Relaxed structures from a DFT study of the I2 stacking fault on (0001) in a random hcp Ru0.917Pt0.083 alloy

They can include metastable forms and reference structures, such as a clean host or a free molecule. Learned potentials proposed many of the starting structures, and made any amorphous part.

The alloy (Pt6Ru66), relaxed in r2SCAN:
72
Lattice="8.1334 -4.6958 0 0 9.3916 0 1.3556 0.7826 12.9304" pbc="T T T"
Pt 1.351 0.773 1.031
Ru 5.432 -1.569 1.089
Ru 8.124 -1.558 1.082
Ru 4.093 0.789 1.057
Ru 6.781 0.78 1.056
Ru 5.428 3.136 1.083
Ru 8.13 3.113 1.077
Ru 2.718 3.154 1.054
Ru 1.356 5.484 1.072
Ru 4.069 5.49 1.066
Ru 6.76 5.476 1.073
Ru 2.712 7.809 1.101
Ru 8.109 -3.132 3.226
Ru 4.079 -0.793 3.206
Ru 6.779 -0.787 3.175
Pt 2.718 1.574 3.232
Ru 5.439 1.571 3.179
Ru 8.138 1.571 3.174
Ru 1.346 3.931 3.2
Ru 4.072 3.941 3.187
Ru 6.783 3.912 3.198
Ru 2.715 6.259 3.202
Ru 5.42 6.259 3.203
Ru 1.346 8.583 3.227
Ru 5.415 -1.577 5.322
Pt 6.78 0.784 5.345
Ru 5.411 3.152 5.349
Ru 1.371 5.485 5.345
Ru 4.057 5.475 5.32
Ru 6.784 5.473 5.326
Ru 8.135 -1.579 5.355
Ru 1.349 0.773 5.371
Ru 4.054 0.778 5.382
Ru 2.711 3.141 5.376
Ru 8.142 3.139 5.354
Ru 2.709 7.817 5.362
Ru 8.149 -3.136 7.483
Ru 4.061 -0.777 7.472
Ru 6.781 -0.778 7.498
Ru 2.704 1.562 7.479
Ru 5.416 1.572 7.507
Ru 8.142 1.57 7.509
Ru 1.35 3.918 7.453
Ru 4.062 3.91 7.463
Ru 6.79 3.904 7.463
Ru 2.696 6.251 7.479
Pt 5.422 6.255 7.494
Ru 1.352 8.605 7.477
Ru 5.419 -1.559 9.629
Ru 8.104 -1.564 9.636
Ru 1.342 0.745 9.627
Ru 4.064 0.751 9.602
Ru 6.797 0.788 9.605
Ru 5.446 3.125 9.633
Ru 8.13 3.129 9.615
Ru 1.327 5.517 9.622
Ru 2.707 7.844 9.626
Pt 2.705 3.132 9.652
Ru 4.068 5.51 9.662
Ru 6.799 5.462 9.652
Ru 2.668 -0.041 11.818
Pt 5.428 -0.008 11.832
Ru 8.191 -0.009 11.849
Ru 1.296 2.35 11.842
Ru 4.117 2.39 11.848
Ru 6.807 -2.381 11.856
Ru 6.788 2.387 11.862
Ru 2.718 4.728 11.886
Ru 5.422 4.698 11.856
Ru 8.122 4.7 11.867
Ru 1.359 7.039 11.86
Ru 4.036 7.009 11.862

The alloy (Pt6Ru66), relaxed in r2SCAN:
72
Lattice="8.1334 -4.6958 0 0 9.3917 0 -1.3556 -0.7826 12.9309" pbc="T T T"
Ru -0.012 4.685 1.044
Ru 6.774 -2.362 1.107
Ru 4.095 -2.316 1.099
Ru 0.01 0.004 1.128
Ru 2.702 0.011 1.092
Ru 5.4 -0.015 1.068
Ru 1.335 2.311 1.102
Ru 4.076 2.318 1.104
Ru 6.784 2.354 1.086
Pt 2.71 4.694 1.07
Ru 5.438 4.704 1.106
Ru 1.337 7.078 1.11
Ru 6.786 -3.917 3.248
Ru 5.413 -1.582 3.222
Ru 1.351 0.78 3.24
Ru 4.043 0.782 3.228
Pt 6.78 0.788 3.217
Ru 5.416 3.145 3.247
Ru 4.072 5.478 3.244
Ru 0.011 7.842 3.24
Ru 2.709 -1.571 3.251
Ru 0.011 3.123 3.251
Ru 2.704 3.122 3.261
Ru 1.366 5.477 3.264
Ru 4.057 -2.36 5.344
Ru 5.432 4.699 5.348
Ru 6.782 -2.364 5.366
Ru 0.004 -0.005 5.374
Ru 2.685 -0.001 5.362
Pt 5.409 -0.004 5.41
Ru 1.351 2.338 5.37
Ru 4.057 2.36 5.37
Ru 6.79 2.376 5.395
Ru 0.023 4.695 5.398
Ru 2.706 4.693 5.356
Ru 1.351 7.042 5.377
Ru 6.802 -3.915 7.52
Ru 2.704 -1.546 7.519
Ru 1.352 0.769 7.497
Ru 6.788 0.792 7.548
Ru -0.007 3.135 7.492
Ru 2.706 3.122 7.486
Ru 5.438 3.117 7.517
Ru 1.344 5.474 7.53
Pt 4.068 5.479 7.514
Ru 0.001 7.831 7.52
Ru 5.429 -1.558 7.561
Ru 4.053 0.792 7.553
Ru 6.77 -2.346 9.647
Ru 2.71 -0.013 9.65
Ru 4.075 2.348 9.633
Ru 6.789 2.348 9.636
Ru 1.354 7.048 9.639
Ru 4.065 -2.344 9.673
Ru -0.003 -0.02 9.661
Ru 5.423 0.009 9.661
Pt 1.353 2.344 9.657
Ru -0.009 4.704 9.654
Ru 2.721 4.706 9.685
Ru 5.432 4.704 9.653
Ru 6.791 -3.878 11.782
Ru 2.713 -1.558 11.796
Ru 5.427 -1.562 11.792
Ru 1.355 0.75 11.833
Ru 4.043 0.759 11.792
Ru 6.809 0.751 11.804
Ru -0.059 3.145 11.814
Ru 2.719 3.136 11.809
Pt 5.433 3.123 11.824
Ru 1.355 5.499 11.766
Ru 4.053 5.51 11.811
Ru 0.048 7.818 11.791

The alloy (Pt6Ru66), relaxed in r2SCAN:
72
Lattice="8.1334 -4.6958 0 0 9.3917 0 0 -1.5653 12.9311" pbc="T T T"
Ru 8.127 -1.58 0.988
Ru 2.681 -1.542 1.008
Ru 5.462 -1.524 1.028
Ru 1.361 0.786 0.995
Ru 4.078 0.782 1.024
Ru 6.764 0.787 0.975
Ru 2.696 3.095 1.029
Ru 5.407 3.077 1.04
Ru 1.325 5.501 0.996
Pt 4.065 5.486 1.042
Ru 6.826 -3.857 1.055
Ru 0.034 7.811 1.063
Ru 6.754 -2.424 3.207
Ru 5.346 0.015 3.223
Ru 4.076 2.349 3.234
Pt 0.016 4.703 3.197
Ru 1.376 7.085 3.237
Ru 8.129 -4.704 3.258
Ru 4.06 -2.328 3.286
Ru 2.713 -0.007 3.255
Ru 1.382 2.321 3.262
Ru 6.764 2.391 3.264
Ru 2.73 4.673 3.28
Ru 5.436 4.679 3.266
Ru 5.419 -3.139 5.367
Ru 1.359 -0.79 5.4
Ru 4.05 -0.773 5.391
Pt 6.771 -0.777 5.401
Ru 0.001 1.559 5.397
Ru 2.707 1.556 5.392
Ru 5.419 1.571 5.395
Ru 1.37 3.913 5.398
Ru 4.061 3.908 5.381
Ru 6.789 3.911 5.376
Ru 0.014 6.277 5.409
Ru 2.709 6.257 5.401
Ru 4.058 -2.331 7.518
Ru 0.025 0.001 7.521
Ru 2.705 -0.019 7.498
Ru 4.061 2.336 7.486
Ru 6.796 2.331 7.527
Ru 1.346 2.355 7.499
Ru 2.693 4.689 7.533
Pt 5.421 4.696 7.526
Ru 1.355 7.042 7.52
Ru 6.783 -2.338 7.559
Ru 5.411 -0.001 7.559
Ru 0.009 4.699 7.557
Ru 5.429 1.564 9.635
Ru 5.421 -3.122 9.703
Ru 8.119 -3.126 9.681
Ru 1.352 -0.805 9.678
Ru 4.067 -0.804 9.68
Ru 6.777 -0.777 9.681
Pt 2.703 1.564 9.662
Ru 1.344 3.928 9.674
Ru 4.071 3.925 9.703
Ru 6.789 3.922 9.666
Ru 0.014 6.26 9.657
Ru 2.713 6.267 9.667
Ru 4.065 -2.352 11.805
Ru 6.772 -2.345 11.802
Ru 0.008 0.009 11.8
Ru 2.708 -0.009 11.816
Ru 5.41 -0.009 11.797
Ru 4.057 2.336 11.816
Pt 6.778 2.347 11.816
Ru 1.353 2.355 11.826
Ru 0.009 4.689 11.799
Ru 2.702 4.704 11.79
Ru 5.427 4.715 11.799
Ru 1.371 7.04 11.803

The alloy (Pt6Ru66), relaxed in r2SCAN:
72
Lattice="8.1334 -4.6958 0 0 9.3917 0 1.3556 -0.7826 12.9289" pbc="T T T"
Ru 6.795 -3.899 1.042
Ru 2.707 -1.558 1.018
Ru 8.128 -1.554 1.029
Ru 5.431 -1.548 1.028
Ru 1.356 0.777 1.018
Ru 4.062 0.781 1.026
Ru 6.768 0.782 0.996
Ru 2.704 3.11 1.027
Ru 5.424 3.11 1.044
Ru 8.146 3.134 1.04
Ru 1.345 5.48 1.015
Pt 4.068 5.479 1.029
Ru 1.399 3.874 3.147
Ru 5.452 -3.103 3.189
Ru 8.132 -3.122 3.168
Ru 1.367 -0.751 3.178
Ru 4.071 -0.775 3.159
Ru 6.733 -0.833 3.165
Ru 2.707 1.572 3.158
Ru 5.378 1.558 3.172
Pt 8.129 1.58 3.185
Ru 4.064 3.876 3.213
Ru 6.768 3.953 3.173
Ru 2.719 6.273 3.209
Ru 8.178 -4.714 5.36
Ru 6.755 -2.353 5.35
Ru 2.707 -0.009 5.423
Ru 5.391 0.002 5.403
Pt 8.133 -0.012 5.393
Ru 1.368 2.317 5.414
Ru 4.076 2.356 5.382
Ru 6.732 2.378 5.424
Ru 2.752 4.701 5.397
Ru 5.4 4.677 5.383
Ru 4.056 7.041 5.418
Ru 1.412 7.084 5.402
Pt 6.781 -3.909 7.536
Ru 2.712 -1.565 7.546
Ru 5.423 -1.553 7.544
Ru 4.063 0.768 7.534
Ru 2.704 3.135 7.524
Ru 5.41 3.124 7.523
Ru 8.145 3.118 7.54
Ru 8.14 -1.553 7.567
Ru 1.372 0.783 7.551
Ru 6.771 0.783 7.562
Ru 1.362 5.483 7.564
Ru 4.055 5.472 7.559
Ru 6.788 2.341 9.649
Ru 8.151 -4.692 9.669
Ru 4.073 -2.346 9.67
Ru 6.784 -2.331 9.703
Ru 2.704 -0.02 9.675
Ru 5.427 -0.022 9.676
Ru 8.136 0.002 9.68
Pt 4.056 2.339 9.677
Ru 1.337 2.353 9.684
Ru 2.696 4.71 9.673
Ru 5.427 4.707 9.709
Ru 1.367 7.037 9.651
Ru 6.784 -3.885 11.802
Ru 2.732 -1.567 11.823
Ru 5.418 -1.566 11.826
Ru 8.127 -1.558 11.828
Ru 1.368 0.804 11.832
Ru 6.763 0.765 11.819
Ru 2.702 3.14 11.846
Ru 5.411 3.113 11.828
Pt 8.134 3.134 11.819
Ru 1.362 5.462 11.824
Ru 4.046 5.485 11.795
Ru 4.061 0.766 11.851

The alloy (Pt6Ru66), relaxed in r2SCAN:
72
Lattice="8.1334 -4.6958 0 0 9.3917 0 -1.3556 0.7826 12.9297" pbc="T T T"
Ru 2.704 -1.55 1.048
Ru 5.436 -1.546 1.045
Ru 4.063 0.78 1.047
Ru 6.765 0.774 1.01
Ru -0.002 3.136 1.048
Ru 1.344 5.476 1.021
Pt 4.072 5.48 1.042
Ru 0.015 7.832 1.044
Ru 6.802 -3.898 1.078
Ru 1.358 0.78 1.051
Ru 2.698 3.106 1.053
Ru 5.424 3.104 1.067
Ru 5.431 -3.123 3.191
Ru 1.359 -0.766 3.173
Ru 4.068 -0.779 3.183
Ru 6.772 -0.796 3.167
Ru 0.008 1.564 3.172
Ru 2.708 1.558 3.172
Ru 5.396 1.561 3.157
Ru 1.36 3.901 3.178
Ru 4.065 3.903 3.198
Ru 6.775 3.924 3.187
Pt 0 6.263 3.179
Ru 2.724 6.26 3.196
Ru 6.782 -3.908 5.323
Ru 2.696 -1.554 5.285
Ru 5.426 -1.595 5.292
Ru 1.356 0.787 5.327
Ru 4.026 0.781 5.323
Ru 0.009 3.098 5.31
Ru 2.721 3.131 5.315
Ru 5.395 3.162 5.316
Ru 4.064 5.457 5.316
Pt 6.757 0.773 5.374
Ru 1.429 5.469 5.359
Ru 0.023 7.903 5.351
Pt 4.067 -2.338 7.526
Ru 1.351 2.318 7.533
Ru 0.001 4.7 7.543
Ru 2.697 4.667 7.509
Ru 5.445 4.661 7.548
Ru 0.001 9.373 7.545
Ru 6.809 -2.351 7.562
Ru 2.7 0.038 7.559
Ru 5.423 0.032 7.574
Ru 4.068 2.349 7.56
Ru 6.78 2.362 7.584
Ru 1.312 7.038 7.555
Ru 5.434 -3.127 9.689
Ru 1.36 -0.78 9.698
Ru 4.065 -0.77 9.706
Ru 6.761 -0.776 9.7
Ru 2.711 1.548 9.698
Ru -0.001 1.552 9.708
Ru 5.422 1.563 9.707
Pt 1.351 3.908 9.688
Ru 4.08 3.912 9.682
Ru 6.783 3.914 9.678
Ru -0.01 6.271 9.698
Ru 2.716 6.27 9.716
Ru 4.071 -2.317 11.805
Ru 6.791 -2.326 11.827
Ru 0.02 0.002 11.82
Ru 2.712 -0.001 11.835
Ru 5.415 -0.001 11.825
Ru 4.049 2.331 11.814
Ru 6.787 2.335 11.822
Ru 2.701 4.683 11.839
Pt 5.421 4.701 11.844
Ru 1.343 7.048 11.798
Ru 1.352 2.329 11.853
Ru -0.012 4.701 11.856

The alloy (Pt6Ru66), relaxed in r2SCAN:
72
Lattice="8.1334 -4.6958 0 0 9.3917 0 0 1.5653 12.9307" pbc="T T T"
Ru 5.431 -1.55 1.039
Ru 1.359 0.784 1.047
Ru 4.055 0.781 1.05
Ru 6.766 0.78 1.021
Ru 1.346 5.473 1.02
Ru 0.013 7.84 1.045
Ru 0.002 3.133 1.053
Ru 2.702 3.111 1.054
Ru 5.418 3.11 1.087
Pt 4.074 5.474 1.055
Ru 6.803 5.498 1.073
Ru 2.704 7.845 1.052
Ru 4.071 -0.783 3.198
Ru 6.765 -0.807 3.169
Ru 0.008 1.563 3.197
Ru 2.704 1.558 3.205
Ru 5.388 1.56 3.172
Ru 1.364 3.895 3.205
Ru 4.059 3.901 3.225
Ru 6.774 3.929 3.199
Pt 0.007 6.265 3.171
Ru 2.728 6.262 3.217
Ru 5.429 6.269 3.227
Ru 1.368 8.631 3.205
Ru 5.419 -1.572 5.312
Ru 8.132 -1.581 5.327
Ru 1.359 0.784 5.325
Ru 4.044 0.782 5.329
Ru 2.712 3.12 5.32
Ru 5.411 3.14 5.331
Ru 4.065 5.469 5.32
Ru 6.789 5.48 5.31
Ru 0.011 7.845 5.343
Ru 2.715 7.828 5.325
Pt 6.769 0.785 5.355
Ru 1.373 5.478 5.35
Ru 1.352 3.904 7.432
Ru 2.669 6.277 7.449
Ru 4.05 -0.751 7.459
Ru 6.803 -0.792 7.529
Ru 0.041 1.572 7.471
Ru 2.717 1.573 7.474
Ru 5.379 1.58 7.502
Ru 4.074 3.873 7.474
Ru 6.797 3.892 7.459
Ru 0.037 6.272 7.51
Pt 5.423 6.258 7.505
Ru 1.347 8.603 7.48
Ru 6.807 -2.283 9.68
Ru 2.7 -0.004 9.717
Ru 5.424 0.001 9.705
Ru 8.086 0.012 9.717
Ru 1.343 2.302 9.714
Ru 4.094 2.311 9.696
Ru 6.777 2.34 9.718
Ru 5.424 4.648 9.693
Pt 2.706 4.694 9.673
Ru 1.33 7.089 9.692
Ru 4.066 7.078 9.729
Ru 0.024 9.382 9.664
Ru 5.427 -1.546 11.831
Ru 1.369 0.784 11.849
Ru 0.014 3.149 11.843
Ru 5.404 3.115 11.844
Ru 4.056 5.466 11.838
Pt 6.776 5.477 11.845
Ru 0.009 7.818 11.849
Ru 2.706 7.834 11.826
Ru 4.064 0.786 11.86
Ru 6.774 0.784 11.854
Ru 2.706 3.122 11.871
Ru 1.351 5.482 11.875

The alloy (Pt6Ru66), relaxed in r2SCAN:
72
Lattice="8.1334 -4.6958 0 0 9.3917 0 1.3556 0.7826 12.9311" pbc="T T T"
Ru 6.769 0.783 1.04
Ru 1.346 5.477 1.045
Ru 5.429 -1.554 1.072
Ru 8.135 -1.569 1.084
Ru 1.356 0.785 1.058
Ru 4.064 0.781 1.075
Ru 2.707 3.114 1.078
Ru 5.421 3.116 1.095
Ru 8.146 3.136 1.068
Pt 4.076 5.474 1.05
Ru 6.795 5.487 1.083
Ru 2.707 7.838 1.085
Ru 8.14 -3.135 3.204
Ru 4.068 -0.781 3.2
Ru 6.768 -0.804 3.17
Ru 2.703 1.561 3.197
Ru 5.395 1.567 3.185
Pt 8.14 1.572 3.192
Ru 1.367 3.895 3.203
Ru 4.062 3.9 3.223
Ru 6.774 3.932 3.206
Ru 2.727 6.265 3.225
Ru 5.433 6.266 3.225
Ru 1.37 8.635 3.2
Ru 5.412 -1.573 5.326
Ru 1.361 0.785 5.347
Ru 4.035 0.784 5.345
Ru 2.71 3.119 5.346
Ru 4.061 5.472 5.323
Ru 6.792 5.482 5.329
Ru 8.141 -1.582 5.35
Pt 6.764 0.781 5.366
Ru 5.408 3.146 5.352
Ru 8.146 3.158 5.374
Ru 1.38 5.476 5.37
Ru 2.705 7.824 5.36
Ru 1.358 3.918 7.448
Ru 8.151 -3.129 7.485
Ru 4.059 -0.77 7.466
Ru 6.784 -0.775 7.504
Ru 2.709 1.561 7.477
Ru 5.406 1.567 7.502
Ru 8.139 1.567 7.509
Ru 4.058 3.9 7.46
Ru 6.785 3.906 7.469
Ru 2.698 6.254 7.483
Pt 5.42 6.26 7.491
Ru 1.354 8.613 7.474
Ru 8.087 -1.561 9.624
Ru 4.075 0.747 9.62
Ru 1.359 0.753 9.598
Ru 6.777 0.791 9.631
Ru 5.465 3.14 9.624
Ru 8.136 3.121 9.594
Ru 1.327 5.517 9.631
Ru 6.781 5.474 9.639
Ru 2.713 7.828 9.63
Ru 5.422 -1.54 9.652
Pt 2.706 3.128 9.653
Ru 4.069 5.503 9.663
Ru 6.808 -2.296 11.826
Ru 8.141 0 11.848
Ru 5.387 4.643 11.819
Pt 8.13 4.7 11.833
Ru 4.026 7.059 11.826
Ru 2.751 -0.002 11.858
Ru 5.42 -0.004 11.865
Ru 4.087 2.333 11.883
Ru 6.741 2.311 11.856
Ru 1.357 2.378 11.888
Ru 2.717 4.712 11.886
Ru 1.387 7.006 11.851
